Relaxed structures from a DFT study of F at the asymmetric 52.2° grain boundary (3 -4 0)/(2 -11 10) (Σ75) in CsCl-type NiAl

They can include metastable forms and reference structures, such as a clean host or a free molecule. Learned potentials proposed many of the starting structures, and made any amorphous part.

A form of the boundary (Al159F8Ni159), relaxed in r2SCAN:
326
Lattice="8.5913 0 0.0063 -2.8638 14.3188 -0.0107 1.6601 -5.9255 31.7749" pbc="T T T"
Al 0 0 0
Al 5.735 -0.001 0.002
Al 0.016 14.301 -0.007
Ni -1.416 12.322 0.429
Ni 1.436 12.332 0.413
Ni 4.319 12.328 0.408
Al 0.018 10.317 0.607
Al 2.876 10.327 0.603
Al 5.753 10.316 0.609
Ni -1.411 8.292 0.815
Ni 1.44 8.301 0.833
Ni 4.294 8.309 0.837
Al 0.007 6.297 1.144
Al 2.845 6.293 1.155
Al 5.718 6.298 1.16
Ni 1.415 4.279 1.385
Ni 4.274 4.269 1.414
Ni 7.136 4.286 1.409
Al -0.039 2.275 1.614
Al 2.848 2.27 1.631
Al 5.712 2.261 1.621
Ni 1.388 0.306 1.99
Ni 4.317 0.272 2.025
Ni 7.163 0.264 2.075
Al 0.007 12.61 2.43
Al 2.878 12.612 2.402
Al 5.769 12.611 2.433
Ni -1.4 10.589 2.623
Ni 1.453 10.611 2.615
Ni 4.332 10.618 2.611
Al 0.019 8.585 2.833
Al 2.901 8.593 2.806
Al 5.74 8.581 2.794
Ni 1.391 6.595 3.219
Ni 4.252 6.586 3.156
Ni 7.21 6.577 3.151
Al -0.042 4.593 3.38
Al 2.839 4.572 3.396
Al 5.696 4.573 3.39
Ni 4.295 2.533 3.623
Ni 1.348 2.587 3.593
Ni 7.107 2.569 3.6
Al 2.766 0.573 3.928
Al -0.031 0.541 4.095
Al 5.794 0.515 4.126
Ni 4.346 12.815 4.446
Ni 1.455 12.913 4.473
Al 2.883 10.903 4.619
Al 5.851 10.867 4.648
Ni -1.353 12.909 4.609
Ni -1.474 8.815 4.722
Ni 1.559 8.861 4.697
Al 0.06 10.83 4.664
Ni 4.36 8.888 4.793
Al 5.723 6.869 5.008
Al 2.856 6.812 5.149
Ni 1.353 4.851 5.346
Ni 4.322 4.882 5.405
Ni 7.055 4.877 5.412
Al -0.042 6.883 5.412
Al -0.123 2.904 5.552
Al 2.774 2.941 5.563
Ni 4.111 0.905 5.733
Al 5.634 2.826 5.657
Ni 1.386 0.787 6.023
Ni 4.314 10.827 6.499
Ni 0.124 9.048 6.554
Ni 1.568 11.109 6.636
Al 5.71 12.849 6.613
Ni 5.969 -1.062 6.731
Al 3.266 -1.04 6.74
Ni -1.086 11.279 6.726
F 3.046 7.206 6.923
Al 2.718 9.038 6.859
Al 6.101 9.124 6.917
Al 7.669 0.893 7.206
Al 5.979 5.529 7.507
Ni 5.38 1.378 7.613
Ni 0.852 2.726 7.599
Ni 6.977 3.252 7.551
Ni -0.133 5.196 7.566
F 5.738 7.394 7.55
Al 2.959 1.642 7.704
Ni 4.388 3.744 7.735
Al 2.216 4.757 7.653
Al 0.397 7.385 8.149
F 2.921 8.763 8.637
Al -0.151 10.048 8.592
Al 3.521 11.448 8.599
Ni 5.888 10.807 8.665
Al 1.696 -1.64 8.903
Ni 1.198 12.098 8.884
Ni 7.939 -0.902 8.986
Al 5.602 -0.338 9.14
Al 0.897 1.015 9.321
Ni 3.271 0.208 9.438
F 4.158 6.856 9.372
Ni 7.09 1.68 9.491
Ni 2.389 3.082 9.615
Al -0.05 3.691 9.589
Al 4.713 2.317 9.654
Ni 6.164 4.273 9.704
Al 3.854 5.096 9.792
Ni 1.32 5.735 9.869
Al 7.486 6.266 10.034
Al 2.735 7.72 10.133
Ni 0.223 8.333 10.37
Al 6.461 9.095 10.369
Al 1.732 10.419 10.639
Ni 4.178 9.922 10.657
Ni -0.64 11.048 10.745
Ni 6.093 -1.94 10.915
Al 5.612 11.799 10.851
Al 3.7 -1.329 11.142
Ni 1.343 -0.563 11.15
Al 7.535 0.077 11.246
Ni 5.147 0.663 11.378
Al 2.764 1.447 11.457
Ni 0.364 2.094 11.485
Al 6.569 2.737 11.628
Ni 4.156 3.504 11.694
Al 1.787 4.111 11.748
Ni -0.581 4.72 11.809
Al 5.631 5.432 11.912
Ni 3.193 6.07 12.087
Al 0.837 6.733 12.118
Ni 7.041 7.437 12.184
Al 4.667 8.104 12.277
Ni 2.313 8.737 12.294
Al -0.112 9.428 12.544
Ni 6.102 10.117 12.653
Al 3.699 10.787 12.788
Ni 1.319 11.416 12.895
Al 1.794 -2.207 12.957
Ni 8.011 -1.527 13.054
Al 5.614 -0.895 13.168
Ni 3.223 -0.178 13.266
Al 0.832 0.485 13.331
Ni 7.016 1.118 13.437
Al 4.652 1.821 13.517
Ni 2.262 2.494 13.616
Al -0.121 3.138 13.69
Ni 6.091 3.816 13.772
Al 3.711 4.479 13.891
Ni 1.336 5.14 13.958
Al 7.533 5.8 14.033
Ni 5.158 6.487 14.096
Al 2.763 7.154 14.227
Ni 0.378 7.785 14.316
Al 6.59 8.467 14.426
Ni 4.216 9.134 14.537
Al 1.816 9.781 14.618
Ni -0.581 10.476 14.745
Al 5.62 11.155 14.845
Ni 6.082 -2.493 14.966
Al 3.694 -1.815 15.05
Ni 1.302 -1.139 15.138
Al 7.509 -0.475 15.249
Ni 5.116 0.198 15.342
Al 2.731 0.869 15.443
Ni 0.352 1.531 15.522
Al 6.561 2.195 15.615
Ni 4.174 2.853 15.712
Al 1.789 3.519 15.811
Ni -0.59 4.187 15.885
Al 5.622 4.856 15.959
Ni 3.237 5.521 16.058
Al 0.85 6.179 16.155
Ni 7.059 6.843 16.248
Al 4.68 7.505 16.327
Ni 2.295 8.176 16.428
Al -0.098 8.849 16.521
Ni 6.109 9.513 16.632
Al 3.717 10.189 16.72
Ni 1.329 10.867 16.804
Al 1.791 -2.781 16.925
Ni 7.992 -2.102 17.025
Al 5.595 -1.407 17.152
Ni 3.195 -0.759 17.233
Al 0.821 -0.093 17.344
Ni 7.033 0.59 17.454
Al 4.648 1.22 17.543
Ni 2.253 1.888 17.674
Al -0.122 2.575 17.737
Ni 6.075 3.235 17.812
Al 3.7 3.895 17.879
Ni 1.32 4.558 17.998
Al 7.532 5.236 18.08
Ni 5.149 5.88 18.155
Al 2.759 6.553 18.253
Ni 0.395 7.256 18.333
Al 6.579 7.889 18.439
Ni 4.188 8.553 18.504
Al 1.797 9.269 18.602
Ni -0.6 9.901 18.716
Al 5.617 10.581 18.813
Ni 6.092 -3.042 18.875
Al 3.712 -2.413 18.982
Ni 1.309 -1.743 19.117
Al 7.523 -1.054 19.226
Ni 5.098 -0.363 19.476
Al 2.744 0.27 19.493
Ni 0.37 0.938 19.586
Al 6.574 1.641 19.652
Ni 4.218 2.304 19.683
Al 1.78 2.943 19.858
Ni 7.992 3.654 19.961
Al 5.624 4.264 20.022
Ni 3.255 4.871 20.076
Al 0.842 5.637 20.142
Ni 7.047 6.28 20.285
Al 4.647 6.927 20.313
Ni 2.264 7.711 20.393
Al -0.124 8.297 20.524
Ni 6.068 8.938 20.621
Al 3.711 9.703 20.628
Al 1.799 -3.425 20.919
Ni 1.318 10.314 20.855
Ni 8.051 -2.674 21.025
Al 5.679 -2.045 21.131
Ni 3.233 -1.547 21.113
Al 0.95 -0.721 21.401
Ni 7.188 0.041 21.4
Al 4.676 0.654 21.637
Al -0.075 2.108 21.736
Ni 6.091 2.639 21.901
Al 3.557 3.278 21.978
Ni 1.247 4.101 22.066
Al 2.698 6.057 22.116
Al 7.461 4.683 22.181
Ni 5.022 5.293 22.156
Ni 0.321 6.694 22.279
Ni 4.14 8.166 22.332
F 3.253 1.519 22.398
Al 6.514 7.359 22.449
Al 1.809 8.713 22.63
Ni -0.528 9.276 22.784
Ni 6.213 -3.724 22.886
Al 5.715 10.014 22.868
Ni 1.523 -2.433 23.105
F 4.49 -0.389 23.133
Al 3.89 -3.074 23.171
Al 7.562 -1.673 23.178
Al 7.014 0.989 23.621
Ni 3.023 4.631 24.036
Al 5.195 3.617 24.117
Al 4.452 6.732 24.066
F 1.673 0.98 24.22
Ni 7.544 3.178 24.204
Ni 0.434 5.122 24.219
Ni 6.559 5.648 24.171
Ni 2.031 6.997 24.158
Al 1.432 2.845 24.263
Al -0.258 7.481 24.564
F 4.365 1.168 24.847
Al 1.31 -0.75 24.853
Al 4.693 -0.664 24.911
Ni 8.497 -2.905 25.044
Ni 1.442 9.436 25.039
Al 4.145 9.415 25.03
Ni 5.843 -2.735 25.134
Al 1.701 -4.474 25.157
Ni 7.287 -0.673 25.216
Ni 3.097 -2.453 25.271
Ni 6.025 7.587 25.747
Ni 3.3 7.469 26.037
Al 1.777 5.549 26.113
Al 4.637 5.433 26.207
Al 7.534 5.47 26.218
Al 7.453 1.491 26.358
Ni 0.356 3.497 26.358
Ni 3.089 3.493 26.365
Ni 6.058 3.524 26.425
Al 4.555 1.562 26.621
Al 1.688 1.505 26.762
Ni 3.051 -0.514 26.978
Ni 8.885 -0.44 27.048
Al 1.56 -2.493 27.122
Al 7.351 -2.456 27.106
Ni 5.852 -0.487 27.073
Ni 8.764 -4.535 27.161
Al 4.528 -2.529 27.151
Ni 5.956 -4.538 27.297
Ni 3.065 -4.44 27.324
Al 1.617 7.86 27.644
Al -1.149 7.833 27.669
Al 4.645 7.801 27.842
Ni 3.116 5.842 28.147
Ni 0.304 5.805 28.17
Ni 6.063 5.788 28.177
Al 1.715 3.801 28.38
Al 4.572 3.802 28.374
Al 7.453 3.781 28.39
Ni 0.201 1.798 28.619
Ni 3.159 1.788 28.614
Ni 6.02 1.779 28.551
Al 7.392 -0.211 28.937
Al 1.671 -0.207 28.976
Al 4.51 -0.219 28.964
Ni 8.811 -2.215 29.147
Ni 3.079 -2.244 29.159
Ni 5.958 -2.237 29.155
Al 1.642 -4.237 29.337
Al 7.404 -4.236 29.34
Al 4.533 -4.238 29.368
Ni 0.248 8.11 29.695
Ni 3.094 8.102 29.745
Ni 6.023 8.068 29.78
Al 1.699 6.113 30.149
Al 4.563 6.104 30.14
Al 7.45 6.099 30.156
Ni 0.275 4.088 30.362
Ni 3.137 4.106 30.356
Ni 5.996 4.096 30.385
Al 1.693 2.076 30.61
Al 4.566 2.082 30.615
Al 7.404 2.077 30.626
Ni 3.117 0.065 30.933
Ni 5.971 0.073 30.937
Ni 8.822 0.082 30.955
Al 4.535 -1.952 31.167
Al 1.658 -1.942 31.161
Al 7.393 -1.943 31.163
Ni 8.827 -3.948 31.341
Ni 3.092 -3.953 31.362
Ni 5.975 -3.958 31.357

A form of the boundary (Al159F8Ni159), relaxed in r2SCAN:
326
Lattice="8.5913 0 0.0074 -2.8638 14.3188 -0.0122 1.7483 -5.9016 31.7744" pbc="T T T"
Al 0 0 0
Al 5.747 0 0.003
Al 0.008 14.297 -0.009
Ni -1.425 12.313 0.398
Ni 1.435 12.329 0.381
Ni 4.321 12.32 0.386
Al 0.014 10.313 0.587
Al 2.876 10.323 0.591
Al 5.748 10.309 0.589
Ni -1.415 8.291 0.809
Ni 1.441 8.301 0.826
Ni 4.295 8.303 0.833
Al 0.008 6.297 1.153
Al 2.845 6.294 1.162
Al 5.721 6.296 1.165
Ni 1.426 4.282 1.408
Ni 4.27 4.273 1.429
Ni 7.142 4.287 1.428
Al -0.022 2.282 1.645
Al 5.71 2.268 1.642
Al 2.845 2.273 1.652
Ni 1.387 0.303 2.008
Ni 4.299 0.276 1.995
Ni 7.178 0.27 2.059
Al -0.004 12.609 2.39
Al 2.876 12.61 2.375
Al 5.765 12.611 2.406
Ni -1.41 10.586 2.606
Ni 1.44 10.615 2.593
Ni 4.34 10.619 2.602
Al 0.016 8.582 2.823
Al 2.903 8.594 2.801
Al 5.737 8.58 2.793
Ni 1.399 6.59 3.223
Ni 4.255 6.583 3.159
Ni 7.211 6.576 3.164
Al -0.027 4.595 3.399
Al 2.848 4.563 3.43
Al 5.697 4.574 3.405
Ni 7.117 2.583 3.613
Ni 4.278 2.543 3.657
Ni 1.377 2.578 3.651
Al 2.778 0.569 3.94
Al 5.762 0.544 4.027
Al 8.548 0.545 4.114
Ni 4.334 12.819 4.444
Ni 1.432 12.9 4.429
Al 0.054 10.831 4.639
Al 2.876 10.878 4.584
Al 5.839 10.877 4.645
Ni -1.365 12.906 4.552
Ni -1.473 8.825 4.723
Ni 1.55 8.854 4.684
Ni 4.364 8.907 4.801
Al 5.722 6.877 5.018
Al 2.865 6.82 5.153
Ni 1.39 4.841 5.367
Ni 4.325 4.881 5.422
Ni 7.055 4.884 5.42
Al -0.033 6.877 5.41
Al -0.12 2.927 5.566
Ni 4.16 0.848 5.741
Al 5.651 2.809 5.676
Al 2.812 2.903 5.698
Ni 1.37 0.817 6.035
Al 5.794 -1.078 6.464
Ni 0.134 9.05 6.545
Ni 4.297 10.925 6.504
Ni 1.531 11.174 6.611
Al 5.804 12.892 6.613
Al 3.039 -0.981 6.688
Ni -1.092 11.241 6.704
Al 2.708 9.085 6.843
F 3.051 7.237 6.92
Al 6.084 9.144 6.91
Al 7.796 0.957 7.282
Al 6.03 5.549 7.527
F 5.756 7.413 7.546
Ni 5.482 1.283 7.586
Ni 0.935 2.795 7.576
Ni 7.013 3.257 7.564
Al 2.285 4.818 7.644
Ni -0.097 5.215 7.557
Ni 3.055 1.715 7.701
Ni 4.457 3.777 7.741
Al 0.427 7.4 8.145
F 2.949 8.794 8.613
Al -0.087 10.062 8.585
Ni 5.936 10.809 8.671
Al 3.613 11.404 8.705
Ni 1.299 12.113 8.869
Al -1.098 12.638 8.935
Ni 8.053 -0.867 9.039
Al 5.697 -0.321 9.237
Al 1.064 1.062 9.236
Ni 3.346 0.165 9.349
F 4.195 6.888 9.365
Ni 7.154 1.682 9.516
Al 4.727 2.297 9.58
Ni 2.428 3.179 9.598
Al -0.016 3.706 9.577
Ni 6.192 4.274 9.727
Al 3.914 5.129 9.797
Ni 1.371 5.751 9.86
Al -1.06 6.274 10.029
Al 2.783 7.76 10.126
Ni 0.279 8.337 10.369
Al 6.512 9.1 10.373
Al 1.786 10.435 10.648
Ni 4.234 9.921 10.698
Ni -0.585 11.042 10.752
Al 5.67 11.805 10.869
Ni 6.156 -1.928 10.97
Al 3.751 -1.299 11.121
Ni 1.394 -0.527 11.105
Al 7.596 0.099 11.273
Ni 5.192 0.713 11.401
Al 2.824 1.46 11.402
Ni 0.433 2.103 11.45
Al 6.621 2.747 11.629
Ni 4.224 3.496 11.678
Al 1.843 4.124 11.738
Ni -0.53 4.729 11.808
Al 5.683 5.44 11.92
Ni 3.249 6.079 12.086
Al 0.892 6.739 12.112
Ni 7.098 7.447 12.191
Al 4.722 8.106 12.288
Ni 2.364 8.747 12.304
Al -0.06 9.437 12.545
Ni 6.154 10.126 12.665
Al 3.745 10.797 12.814
Al 1.839 -2.183 12.945
Ni 1.36 11.439 12.886
Ni 8.046 -1.52 13.067
Al 5.655 -0.873 13.18
Ni 3.262 -0.156 13.241
Al 0.88 0.499 13.317
Ni 7.068 1.135 13.457
Al 4.696 1.837 13.526
Ni 2.31 2.503 13.587
Al -0.069 3.147 13.68
Ni 6.143 3.826 13.776
Al 3.763 4.484 13.882
Ni 1.386 5.144 13.946
Al 7.584 5.809 14.035
Ni 5.21 6.493 14.104
Al 2.815 7.158 14.226
Ni 0.433 7.794 14.307
Al 6.64 8.475 14.434
Ni 4.264 9.136 14.544
Al 1.862 9.794 14.613
Ni -0.535 10.494 14.733
Al 5.666 11.163 14.854
Ni 6.122 -2.483 14.982
Al 3.735 -1.794 15.041
Ni 1.342 -1.124 15.124
Al 7.552 -0.466 15.258
Ni 5.162 0.214 15.353
Al 2.774 0.884 15.431
Ni 0.392 1.541 15.515
Al 6.604 2.211 15.625
Ni 4.219 2.871 15.715
Al 1.834 3.527 15.8
Ni -0.544 4.198 15.884
Al 5.669 4.869 15.969
Ni 3.285 5.525 16.054
Al 0.899 6.185 16.144
Ni 7.111 6.855 16.254
Al 4.73 7.511 16.338
Ni 2.342 8.181 16.416
Al -0.049 8.862 16.511
Ni 6.161 9.52 16.645
Al 3.768 10.19 16.728
Ni 1.381 10.879 16.787
Al 1.837 -2.768 16.915
Ni 8.038 -2.098 17.036
Al 5.641 -1.398 17.155
Ni 3.239 -0.74 17.225
Al 0.863 -0.08 17.335
Ni 7.07 0.602 17.462
Al 4.688 1.238 17.543
Ni 2.293 1.903 17.664
Al -0.08 2.587 17.734
Ni 6.117 3.252 17.823
Al 3.74 3.912 17.886
Ni 1.36 4.57 17.993
Al 7.573 5.249 18.089
Ni 5.193 5.893 18.182
Al 2.807 6.558 18.243
Ni 0.436 7.261 18.312
Al 6.623 7.897 18.452
Ni 4.241 8.551 18.528
Al 1.849 9.268 18.589
Ni -0.542 9.915 18.702
Al 5.664 10.579 18.824
Ni 6.143 -3.043 18.882
Al 3.759 -2.401 18.955
Ni 1.349 -1.731 19.104
Al 7.563 -1.041 19.224
Ni 5.14 -0.351 19.465
Al 2.781 0.29 19.481
Ni 0.406 0.949 19.578
Al 6.612 1.656 19.657
Ni 4.255 2.316 19.683
Al 1.82 2.956 19.849
Ni 8.034 3.666 19.961
Al 5.66 4.272 20.031
Ni 3.279 4.899 20.091
Al 0.883 5.649 20.14
Ni 7.07 6.292 20.319
Al 4.679 6.936 20.367
Ni 2.311 7.683 20.368
Al -0.093 8.297 20.496
Al 3.753 9.694 20.648
Ni 6.109 8.923 20.664
Ni 1.348 10.324 20.799
Al 1.833 -3.409 20.9
Ni 8.088 -2.647 21.017
Al 5.717 -2.04 21.121
Ni 3.27 -1.526 21.07
Al 0.991 -0.704 21.396
Ni 7.224 0.059 21.4
Al 4.72 0.636 21.643
Al -0.028 2.122 21.732
Ni 6.132 2.644 21.908
Al 3.589 3.267 21.972
Ni 1.312 4.122 22.042
Al 7.519 4.689 22.192
Ni 5.076 5.217 22.171
Al 2.777 6.098 22.188
Ni 0.35 6.713 22.253
F 3.308 1.508 22.404
Ni 4.157 8.23 22.42
Al 6.439 7.333 22.533
Al 1.807 8.717 22.532
Ni -0.549 9.263 22.729
Al 5.738 10.077 22.822
Ni 6.204 -3.717 22.9
Al 3.89 -3.008 23.063
Ni 1.568 -2.413 23.098
Al 7.59 -1.666 23.184
F 4.554 -0.399 23.156
Al 7.077 0.996 23.624
Ni 3.047 4.619 24.028
Al 5.218 3.578 24.124
Ni 4.449 6.681 24.068
F 1.748 0.983 24.222
Al 1.473 2.846 24.242
Ni 7.6 3.18 24.212
Ni 0.491 5.138 24.205
Ni 6.568 5.6 24.193
Ni 2.022 7.112 24.182
Al -0.293 7.439 24.487
F 4.452 1.158 24.849
Al 1.42 -0.748 24.859
Al 4.795 -0.69 24.926
Ni 8.595 -2.846 25.065
Al 4.464 9.377 25.081
Al 1.699 -4.496 25.156
Ni 5.972 -2.779 25.157
Ni 7.37 -0.654 25.224
Ni 3.207 -2.53 25.265
Al 1.709 9.474 25.305
Ni 6.134 7.579 25.733
Ni 3.343 7.547 26.028
Al 4.691 5.492 26.071
Al 1.853 5.586 26.093
Al 7.624 5.468 26.203
Ni 0.448 3.512 26.349
Ni 3.178 3.515 26.347
Al 7.536 1.518 26.359
Ni 6.113 3.555 26.402
Al 4.639 1.575 26.615
Al 1.781 1.518 26.751
Ni 3.139 -0.512 26.968
Ni 8.977 -0.43 27.046
Al 1.665 -2.481 27.124
Al 7.45 -2.435 27.13
Ni 5.953 -0.458 27.085
Ni 8.868 -4.511 27.217
Al 4.628 -2.482 27.185
Ni 6.071 -4.504 27.339
Ni 3.169 -4.424 27.325
Al -1.045 7.85 27.655
Al 1.741 7.851 27.742
Al 4.726 7.827 27.829
Ni 6.126 5.818 28.118
Ni 3.225 5.852 28.111
Ni 0.387 5.812 28.156
Al 4.656 3.833 28.338
Al 1.807 3.822 28.364
Al 7.53 3.801 28.369
Ni 6.104 1.806 28.546
Ni 0.292 1.819 28.605
Ni 3.248 1.813 28.61
Al 7.487 -0.186 28.946
Al 1.766 -0.184 28.976
Al 4.6 -0.199 28.968
Ni 3.164 -2.223 29.167
Ni 6.063 -2.219 29.176
Ni 8.914 -2.19 29.162
Al 1.739 -4.215 29.363
Al 4.627 -4.215 29.394
Al 7.508 -4.213 29.379
Ni 0.325 8.125 29.71
Ni 3.204 8.119 29.774
Ni 6.116 8.093 29.761
Al 1.793 6.128 30.127
Al 4.659 6.122 30.117
Al 7.526 6.114 30.124
Ni 0.361 4.108 30.341
Ni 3.234 4.122 30.339
Ni 6.078 4.114 30.361
Al 1.783 2.1 30.603
Al 4.658 2.102 30.606
Al 7.495 2.098 30.616
Ni 3.209 0.093 30.935
Ni 6.063 0.094 30.943
Ni 8.919 0.104 30.96
Al 1.756 -1.914 31.18
Al 4.628 -1.928 31.178
Al 7.489 -1.918 31.182
Ni 3.183 -3.924 31.383
Ni 6.068 -3.933 31.388
Ni 8.929 -3.917 31.371
